Relaxed structures from a DFT study of Ni(PF3)3 adsorbed on Al/Ni-terminated NiAl(110) precovered with 4.9 Al(CH3) per nm²

They can include metastable forms and reference structures, such as a clean host or a free molecule. Learned potentials proposed many of the starting structures, and made any amorphous part.

A slab (Al64C8F9H24Ni57P3), relaxed in rev-vdW-DF2 with the first 56 atoms held:
165
Lattice="14.112 0 0 -4.704 11.6418 0 0 0 25" pbc="T T F"
Ni 0 0 6
Ni 7.056 0 6
Al 4.704 0.832 6
Al 11.76 0.832 6
Ni 2.352 1.663 6
Ni 9.408 1.663 6
Al 0 2.495 6
Al 7.056 2.495 6
Ni 4.704 3.326 6
Ni 11.76 3.326 6
Al 2.352 4.158 6
Al 9.408 4.158 6
Ni 0 4.989 6
Ni 7.056 4.989 6
Al -2.352 5.821 6
Al 4.704 5.821 6
Ni 2.352 6.652 6
Ni 9.408 6.652 6
Al 0 7.484 6
Al 7.056 7.484 6
Ni -2.352 8.316 6
Ni 4.704 8.316 6
Al 2.352 9.147 6
Al 9.408 9.147 6
Ni 0 9.979 6
Ni 7.056 9.979 6
Al -2.352 10.81 6
Al 4.704 10.81 6
Ni 3.528 0 8.037
Ni 10.584 0 8.037
Al 1.176 0.832 8.037
Al 8.232 0.832 8.037
Ni 5.88 1.663 8.037
Ni 12.936 1.663 8.037
Al 3.528 2.495 8.037
Al 10.584 2.495 8.037
Ni 1.176 3.326 8.037
Ni 8.232 3.326 8.037
Al -1.176 4.158 8.037
Al 5.88 4.158 8.037
Ni 3.528 4.989 8.037
Ni 10.584 4.989 8.037
Al 1.176 5.821 8.037
Al 8.232 5.821 8.037
Ni -1.176 6.652 8.037
Ni 5.88 6.652 8.037
Al 3.528 7.484 8.037
Al 10.584 7.484 8.037
Ni 1.176 8.316 8.037
Ni 8.232 8.316 8.037
Al -1.176 9.147 8.037
Al 5.88 9.147 8.037
Ni -3.528 9.979 8.037
Ni 3.528 9.979 8.037
Al 1.176 10.81 8.037
Al 8.232 10.81 8.037
Ni 9.417 1.669 10.044
Al 2.352 4.151 10.047
Al 2.357 9.141 10.043
Al 4.705 10.813 10.022
Al 4.709 0.823 10.079
Al 11.782 0.843 10.066
Ni 2.363 1.668 10.08
Al -0.009 2.475 10.075
Al 7.034 2.47 10.055
Ni 4.698 3.321 10.082
Ni 11.772 3.349 10.09
Al 9.425 4.167 10.055
Ni -0.009 4.979 10.086
Ni 7.064 4.983 10.053
Al -2.347 5.831 10.105
Al 4.72 5.828 10.076
Ni 2.346 6.639 10.058
Ni 9.407 6.648 10.101
Al -0.02 7.464 10.067
Al 7.05 7.478 10.113
Ni -2.368 8.321 10.055
Ni 4.726 8.308 10.078
Al 9.386 9.134 10.058
Ni 0.023 9.972 10.079
Ni 7.048 9.96 10.08
Al -2.315 10.827 10.067
Ni -4.688 11.641 10.068
Ni 2.339 11.628 10.076
Ni 3.536 10.028 11.949
Ni 1.204 3.259 12.041
Ni 8.209 3.305 11.98
Ni 3.56 4.959 12.037
Ni 1.157 8.321 12.017
Ni -3.511 9.972 11.989
Ni 5.839 11.639 12.003
Ni 3.608 0.02 12.104
Ni 5.852 1.646 12.069
Al 10.587 2.477 12.091
Al 5.917 4.131 12.136
Al -1.177 4.17 12.123
Al 1.247 5.732 12.136
Al 8.202 5.811 12.101
Al 10.595 7.494 12.113
Al 3.452 7.562 12.102
Al -1.207 9.172 12.111
Al 8.23 10.823 12.07
Al 1.225 0.754 12.155
Al 8.246 0.864 12.164
Ni 12.971 1.656 12.249
Al 3.532 2.495 12.21
Ni 10.545 4.969 12.201
Ni 8.219 8.338 12.216
Al 5.847 9.206 12.196
Ni -1.08 6.668 12.261
Ni 5.773 6.667 12.267
Al 1.205 10.779 12.253
Al 11.615 0.697 13.989
Al 0.107 2.619 14.027
Al 9.239 3.991 13.976
Al 4.413 5.844 14.031
Al 0.256 7.542 14.024
Al 9.502 9.314 13.986
Al 11.71 5.881 14.066
Al 7.098 7.388 14.082
Ni 5.258 0.43 14.382
F 5.996 3.607 15.12
F -1.641 9.732 15.112
F 2.887 9.8 15.133
F 2.166 0.331 15.279
P -1.123 11.238 15.285
P 2.214 11.222 15.347
F 8.266 0.427 15.388
P 5.148 2.265 15.372
F 3.722 2.964 15.51
C 11.455 0.498 15.938
C 9.071 3.716 15.918
C 3.917 6.001 15.925
C 9.502 9.601 15.935
C 0.21 2.933 15.964
C 11.562 6.105 16.025
C 7.169 7.151 16.042
C 0.601 7.542 15.96
H 8.501 2.799 16.122
H 2.906 5.596 16.083
H 0.879 3.782 16.177
H 3.916 7.06 16.227
H 1.63 7.864 16.169
H -4.184 10.582 16.183
H 6.215 11.208 16.18
H 6.742 6.181 16.332
H -2.141 7.077 16.337
H 8.481 9.562 16.338
H 12.439 0.469 16.429
H 10.879 1.33 16.372
H -0.782 3.158 16.386
H 10.056 3.621 16.398
H 8.545 4.555 16.399
H 10.513 6.055 16.351
H 0.471 6.529 16.372
H 8.2 7.2 16.419
H 0.608 2.053 16.493
H -0.083 8.208 16.505
H 10.101 8.835 16.453
H -1.995 5.323 16.568
H 4.604 5.46 16.591
H 6.588 7.935 16.557
F 5.47 2.213 16.928
F -1.022 11.145 16.874
F 2.04 11.076 16.918

A slab (Al64C8F9H24Ni57P3), relaxed in rev-vdW-DF2 with the first 56 atoms held:
165
Lattice="14.112 0 0 -4.704 11.6418 0 0 0 25" pbc="T T F"
Ni 0 0 6
Ni 7.056 0 6
Al 4.704 0.832 6
Al 11.76 0.832 6
Ni 2.352 1.663 6
Ni 9.408 1.663 6
Al 0 2.495 6
Al 7.056 2.495 6
Ni 4.704 3.326 6
Ni 11.76 3.326 6
Al 2.352 4.158 6
Al 9.408 4.158 6
Ni 0 4.989 6
Ni 7.056 4.989 6
Al -2.352 5.821 6
Al 4.704 5.821 6
Ni 2.352 6.652 6
Ni 9.408 6.652 6
Al 0 7.484 6
Al 7.056 7.484 6
Ni -2.352 8.316 6
Ni 4.704 8.316 6
Al 2.352 9.147 6
Al 9.408 9.147 6
Ni 0 9.979 6
Ni 7.056 9.979 6
Al -2.352 10.81 6
Al 4.704 10.81 6
Ni 3.528 0 8.037
Ni 10.584 0 8.037
Al 1.176 0.832 8.037
Al 8.232 0.832 8.037
Ni 5.88 1.663 8.037
Ni 12.936 1.663 8.037
Al 3.528 2.495 8.037
Al 10.584 2.495 8.037
Ni 1.176 3.326 8.037
Ni 8.232 3.326 8.037
Al -1.176 4.158 8.037
Al 5.88 4.158 8.037
Ni 3.528 4.989 8.037
Ni 10.584 4.989 8.037
Al 1.176 5.821 8.037
Al 8.232 5.821 8.037
Ni -1.176 6.652 8.037
Ni 5.88 6.652 8.037
Al 3.528 7.484 8.037
Al 10.584 7.484 8.037
Ni 1.176 8.316 8.037
Ni 8.232 8.316 8.037
Al -1.176 9.147 8.037
Al 5.88 9.147 8.037
Ni -3.528 9.979 8.037
Ni 3.528 9.979 8.037
Al 1.176 10.81 8.037
Al 8.232 10.81 8.037
Al 4.714 5.836 10.043
Ni 9.412 6.647 10.037
Al 7.049 7.487 10.02
Al 4.7 10.816 10.046
Ni 0.004 0.014 10.093
Ni 7.059 0.006 10.084
Al 11.762 0.848 10.07
Al 4.72 0.853 10.079
Ni 2.333 1.656 10.082
Ni 9.389 1.657 10.08
Al -0.002 2.501 10.11
Al 7.046 2.5 10.079
Ni 4.711 3.346 10.075
Ni 11.767 3.325 10.072
Al 2.335 4.143 10.057
Al 9.379 4.142 10.055
Ni -0.002 5 10.095
Ni 7.043 4.986 10.085
Al -2.338 5.829 10.054
Ni 2.353 6.655 10.067
Al 0.009 7.496 10.101
Ni -2.338 8.315 10.094
Ni 4.694 8.34 10.061
Al 2.334 9.146 10.086
Al 9.414 9.153 10.056
Ni -0.003 9.992 10.073
Ni 7.04 9.985 10.053
Al -2.37 10.8 10.063
Ni 10.541 0.023 12.039
Ni 3.563 4.969 11.99
Ni 10.544 4.986 11.981
Ni 5.924 6.677 11.967
Ni 8.167 8.293 11.998
Ni 3.547 10.002 12.042
Ni -1.197 11.631 12.023
Al 1.157 0.853 12.143
Ni 5.93 1.715 12.107
Al 3.558 2.444 12.115
Al 10.545 2.549 12.142
Ni 8.198 3.311 12.068
Al -1.184 4.15 12.111
Al 1.179 5.859 12.089
Al 3.591 7.417 12.132
Al 10.552 7.482 12.086
Al -1.148 9.134 12.11
Al 8.214 10.788 12.056
Al 8.229 0.828 12.216
Ni 12.851 1.645 12.236
Ni 1.256 3.371 12.234
Al 8.26 5.834 12.164
Ni -1.226 6.627 12.202
Al 5.875 9.17 12.22
Ni -3.553 9.964 12.194
Al 1.138 10.872 12.153
Al 5.867 4.194 12.253
Ni 1.281 8.372 12.276
Al 11.697 0.571 14.021
Al 2.515 4.378 13.999
Al 11.54 5.713 13.98
Al 9.206 9.025 13.973
Al 2.613 9.241 14.039
Al -2.263 10.823 13.997
Al -0.024 2.551 14.062
Al 0.002 7.475 14.063
Ni 6.82 3.084 14.377
F 3.872 1.847 15.144
F 10.055 2.768 15.119
F 5.61 6.133 15.103
F 5.642 0.212 15.299
P 5.465 1.798 15.301
P 6.632 4.941 15.339
P 8.517 2.38 15.366
F 7.948 5.834 15.406
F 8.727 0.805 15.487
C 11.675 0.088 15.928
C 2.682 4.737 15.926
C 11.272 5.561 15.924
C 8.964 8.786 15.91
C 3.099 9.287 15.939
C -0.096 2.66 16.036
C 0.015 7.454 16.04
C -2.138 10.771 15.962
H 10.241 5.252 16.142
H 3.559 5.366 16.135
H 7.911 8.546 16.122
H 4.007 9.895 16.067
H 6.384 10.809 16.071
H 1.796 5.279 16.289
H 9.575 7.944 16.271
H 3.316 8.269 16.303
H -1.096 10.862 16.299
H 7.99 11.544 16.295
H 13.015 2.422 16.423
H 0.172 3.668 16.385
H 11.949 4.806 16.355
H -0.276 6.47 16.434
H 11.463 6.513 16.438
H 1.002 7.707 16.448
H -0.706 8.191 16.432
H -2.546 9.829 16.358
H -2.709 11.598 16.415
H 0.618 1.956 16.497
H 2.769 3.811 16.514
H 9.238 9.679 16.488
H 11.231 0.874 16.555
H 2.308 9.718 16.57
F 5.436 1.932 16.889
F 8.567 2.683 16.927
F 6.392 4.839 16.904

A slab (Al64C8F9H24Ni57P3), relaxed in rev-vdW-DF2 with the first 56 atoms held:
165
Lattice="14.112 0 0 -4.704 11.6418 0 0 0 25" pbc="T T F"
Ni 0 0 6
Ni 7.056 0 6
Al 4.704 0.832 6
Al 11.76 0.832 6
Ni 2.352 1.663 6
Ni 9.408 1.663 6
Al 0 2.495 6
Al 7.056 2.495 6
Ni 4.704 3.326 6
Ni 11.76 3.326 6
Al 2.352 4.158 6
Al 9.408 4.158 6
Ni 0 4.989 6
Ni 7.056 4.989 6
Al -2.352 5.821 6
Al 4.704 5.821 6
Ni 2.352 6.652 6
Ni 9.408 6.652 6
Al 0 7.484 6
Al 7.056 7.484 6
Ni -2.352 8.316 6
Ni 4.704 8.316 6
Al 2.352 9.147 6
Al 9.408 9.147 6
Ni 0 9.979 6
Ni 7.056 9.979 6
Al -2.352 10.81 6
Al 4.704 10.81 6
Ni 3.528 0 8.037
Ni 10.584 0 8.037
Al 1.176 0.832 8.037
Al 8.232 0.832 8.037
Ni 5.88 1.663 8.037
Ni 12.936 1.663 8.037
Al 3.528 2.495 8.037
Al 10.584 2.495 8.037
Ni 1.176 3.326 8.037
Ni 8.232 3.326 8.037
Al -1.176 4.158 8.037
Al 5.88 4.158 8.037
Ni 3.528 4.989 8.037
Ni 10.584 4.989 8.037
Al 1.176 5.821 8.037
Al 8.232 5.821 8.037
Ni -1.176 6.652 8.037
Ni 5.88 6.652 8.037
Al 3.528 7.484 8.037
Al 10.584 7.484 8.037
Ni 1.176 8.316 8.037
Ni 8.232 8.316 8.037
Al -1.176 9.147 8.037
Al 5.88 9.147 8.037
Ni -3.528 9.979 8.037
Ni 3.528 9.979 8.037
Al 1.176 10.81 8.037
Al 8.232 10.81 8.037
Al 7.043 2.481 10.023
Al 7.03 7.462 10.046
Ni -2.346 8.303 10.043
Al 2.338 9.157 10.042
Al 9.418 9.156 10.001
Ni 7.051 9.978 10.048
Ni 14.083 0.017 10.059
Al 4.667 0.821 10.109
Al 11.753 0.826 10.117
Ni 2.361 1.702 10.077
Ni 9.427 1.672 10.076
Al -0.013 2.488 10.064
Ni 4.694 3.334 10.1
Ni 11.758 3.323 10.097
Al 2.38 4.176 10.066
Al 9.435 4.17 10.053
Ni 0.013 4.984 10.074
Ni 7.052 4.968 10.063
Al -2.344 5.82 10.112
Al 4.728 5.838 10.094
Ni 9.418 6.645 10.051
Ni 2.364 6.655 10.065
Al -0.007 7.465 10.083
Ni 4.68 8.332 10.056
Ni -0.001 9.98 10.091
Al -2.333 10.835 10.093
Al 4.706 10.835 10.072
Ni 2.323 11.635 10.081
Ni 8.261 8.328 11.938
Ni -3.561 9.951 11.939
Ni 5.895 1.673 11.98
Ni 1.228 3.293 12.013
Ni 8.228 3.31 11.962
Ni 1.167 8.364 12.039
Al 5.881 9.132 12.045
Ni 3.48 10.037 12.034
Al 1.155 0.81 12.085
Al 8.202 0.881 12.149
Al 10.592 2.467 12.142
Al -1.172 4.178 12.093
Ni 3.6 5.027 12.1
Al 1.249 5.758 12.143
Al 8.227 5.817 12.067
Al 10.547 7.496 12.117
Al 3.477 7.574 12.126
Al -1.208 9.095 12.098
Al 8.229 10.752 12.133
Ni 12.989 1.662 12.247
Al 5.931 4.117 12.197
Ni 10.534 4.963 12.245
Al 1.135 10.855 12.241
Al 3.562 2.483 12.266
Ni -1.117 6.655 12.296
Ni 5.903 6.672 12.276
Ni 5.819 11.606 12.271
Ni -1.369 11.472 12.434
Al 0.128 2.702 14.008
Al 9.164 4.011 13.985
Al 0.24 7.542 14.037
Al 7.321 7.652 13.967
Al 4.651 10.538 14.034
Al 11.8 0.782 14.092
Ni 4.682 1.023 14.136
Al 11.7 5.858 14.099
Al 4.577 5.951 14.07
P -1.856 11.213 14.518
F -2.999 10.04 14.585
F 7.675 0.706 15.245
F 1.864 0.591 15.318
P 6.149 0.196 15.354
F 2.987 3.585 15.379
F 1.744 10.281 15.447
P 4.142 2.497 15.488
F -1.139 10.52 15.803
C 0.065 3.272 15.89
F 5.327 3.485 15.901
C 8.822 3.811 15.911
C 7.813 7.823 15.863
C 4.729 10.041 15.937
H 0.556 4.252 15.987
C 11.563 6.147 16.047
C 4.31 6.304 15.985
H 8.73 7.24 16.047
C 0.624 7.505 15.96
C 12 0.63 16.051
H 8.026 3.071 16.073
H 1.652 7.845 16.146
H 8.052 8.873 16.095
H -0.973 3.363 16.245
H -2.546 7.233 16.24
H 4.273 7.389 16.153
H 3.853 9.442 16.218
H 5.633 9.457 16.163
H 3.371 5.866 16.35
H 13.019 0.887 16.371
H 8.496 4.761 16.362
H 0.52 6.486 16.364
H 7.091 11.243 16.378
H 9.72 3.474 16.453
H 10.643 5.728 16.473
H -0.059 8.164 16.517
H 11.299 1.292 16.585
H 0.591 2.568 16.553
H -1.697 5.712 16.588
H 5.133 5.896 16.59
H 7.038 7.475 16.56
H 4.739 10.937 16.575
F 6.054 0.432 16.921
F 3.767 2.04 16.958

A slab (Al64C8F9H24Ni57P3), relaxed in rev-vdW-DF2 with the first 56 atoms held:
165
Lattice="14.112 0 0 -4.704 11.6418 0 0 0 25" pbc="T T F"
Ni 0 0 6
Ni 7.056 0 6
Al 4.704 0.832 6
Al 11.76 0.832 6
Ni 2.352 1.663 6
Ni 9.408 1.663 6
Al 0 2.495 6
Al 7.056 2.495 6
Ni 4.704 3.326 6
Ni 11.76 3.326 6
Al 2.352 4.158 6
Al 9.408 4.158 6
Ni 0 4.989 6
Ni 7.056 4.989 6
Al -2.352 5.821 6
Al 4.704 5.821 6
Ni 2.352 6.652 6
Ni 9.408 6.652 6
Al 0 7.484 6
Al 7.056 7.484 6
Ni -2.352 8.316 6
Ni 4.704 8.316 6
Al 2.352 9.147 6
Al 9.408 9.147 6
Ni 0 9.979 6
Ni 7.056 9.979 6
Al -2.352 10.81 6
Al 4.704 10.81 6
Ni 3.528 0 8.037
Ni 10.584 0 8.037
Al 1.176 0.832 8.037
Al 8.232 0.832 8.037
Ni 5.88 1.663 8.037
Ni 12.936 1.663 8.037
Al 3.528 2.495 8.037
Al 10.584 2.495 8.037
Ni 1.176 3.326 8.037
Ni 8.232 3.326 8.037
Al -1.176 4.158 8.037
Al 5.88 4.158 8.037
Ni 3.528 4.989 8.037
Ni 10.584 4.989 8.037
Al 1.176 5.821 8.037
Al 8.232 5.821 8.037
Ni -1.176 6.652 8.037
Ni 5.88 6.652 8.037
Al 3.528 7.484 8.037
Al 10.584 7.484 8.037
Ni 1.176 8.316 8.037
Ni 8.232 8.316 8.037
Al -1.176 9.147 8.037
Al 5.88 9.147 8.037
Ni -3.528 9.979 8.037
Ni 3.528 9.979 8.037
Al 1.176 10.81 8.037
Al 8.232 10.81 8.037
Al 4.715 0.851 10.049
Al 9.388 9.125 10.047
Al -2.341 10.819 10.005
Al 4.695 10.816 10.046
Ni 0 0.002 10.055
Al 11.768 0.856 10.073
Ni 9.393 1.649 10.086
Ni 2.323 1.679 10.065
Al -0.007 2.492 10.116
Al 7.045 2.497 10.068
Ni 11.767 3.333 10.08
Ni 4.716 3.363 10.076
Al 2.339 4.147 10.065
Al 9.374 4.131 10.052
Ni 0.001 4.991 10.099
Ni 7.043 5 10.107
Al -2.333 5.828 10.058
Al 4.729 5.843 10.066
Ni 2.359 6.641 10.078
Ni 9.404 6.628 10.062
Al 0.004 7.485 10.114
Al 7.076 7.502 10.093
Ni -2.338 8.311 10.064
Ni 4.707 8.324 10.07
Al 2.339 9.128 10.08
Ni 0.007 9.96 10.051
Ni 7.042 9.993 10.059
Ni 2.357 11.638 10.072
Ni -3.498 9.993 11.946
Ni -1.179 11.641 11.933
Ni 10.544 0.058 12.036
Ni 5.879 1.665 12.05
Ni 3.564 4.96 12.01
Ni 10.556 4.962 11.973
Ni 3.498 10.005 12.039
Al 8.238 10.8 12.05
Al 1.195 0.776 12.143
Al 3.557 2.451 12.109
Ni 8.17 3.289 12.058
Al -1.171 4.134 12.131
Al 1.173 5.849 12.101
Ni 5.951 6.689 12.109
Al 3.594 7.42 12.139
Al 10.577 7.478 12.074
Al -1.208 9.188 12.139
Al 5.823 9.24 12.121
Al 1.134 10.844 12.115
Al 8.199 0.831 12.238
Al 10.546 2.543 12.159
Ni 1.246 3.319 12.237
Al 8.276 5.787 12.174
Ni -1.226 6.631 12.241
Ni 12.889 1.637 12.263
Al 5.877 4.157 12.283
Ni 8.252 8.339 12.263
Ni 1.222 8.356 12.278
Al 11.722 0.572 14.028
Al 2.478 4.368 13.998
Al 11.524 5.66 13.983
Al 2.578 9.197 14.034
Al 9.661 9.307 13.966
Al 0.042 2.467 14.086
Al -0.053 7.516 14.09
Al 6.935 7.646 14.068
Ni 6.78 2.477 14.379
F 3.688 1.629 15.1
F 0.442 11.358 15.096
P 5.25 1.306 15.213
F 9.892 2.351 15.291
F 8.8 0.193 15.417
P 8.417 1.735 15.417
F 5.462 5.319 15.384
P 6.627 4.241 15.461
F 7.873 5.245 15.475
C 11.782 0.105 15.941
C 2.551 4.845 15.908
C 11.23 5.436 15.916
C 10.149 9.479 15.865
H 3.061 5.812 16.022
C -0.178 7.74 16.048
C 6.684 7.996 15.988
C 2.962 9.122 15.959
C 0.207 2.326 16.051
H 10.516 4.618 16.09
H -3.041 8.904 16.05
H 4.012 9.389 16.145
H -3.736 10.531 16.101
H 6.738 9.075 16.183
H 6.22 11.121 16.218
H 7.998 11.195 16.183
H 1.541 4.929 16.334
H 5.708 7.631 16.339
H 0.007 8.793 16.312
H 0.031 1.291 16.374
H 1.207 2.618 16.396
H -1.948 5.199 16.449
H 10.809 6.35 16.365
H -1.169 7.464 16.432
H 2.789 8.11 16.355
H 3.105 4.104 16.505
H 2.329 9.817 16.531
H 11.758 1.007 16.569
H -0.531 2.962 16.566
H 0.568 7.129 16.578
H 7.465 7.506 16.59
H 9.377 9.124 16.561
F 5.273 1.319 16.808
F 8.352 1.871 16.998
F 6.545 4.065 17.036
